Relaxed surfaces of Ti9N8Ge2 (P-3m1)

Miller indices refer to the conventional cell with roughly a = 3.0 Å, c = 26.1 Å. A slab's termination, or an adsorbate's site, needn't be the most stable one. Unless it was free, the lattice is the bulk crystal's, which may come from another functional.

A (0001) slab (2 Ge, 8 N and 9 Ti atoms), relaxed in r2SCAN:
19
Lattice="3.0025 0 0 -1.5012 2.6002 0 0 0 38.1123" pbc="T T F"
Ge 0 0 7.108
Ti 0 1.733 9.373
N 1.501 0.867 10.497
Ti 0 0 11.72
N 0 1.733 12.957
Ti 1.501 0.867 14.198
N 0 0 15.395
Ti 0 1.733 16.611
N 1.501 0.867 17.84
Ti 0 0 19.056
N 0 1.733 20.272
Ti 1.501 0.867 21.501
N 0 0 22.717
Ti 0 1.733 23.915
N 1.501 0.867 25.156
Ti 0 0 26.392
N 0 1.733 27.615
Ti 1.501 0.867 28.739
Ge 0 0 31.004
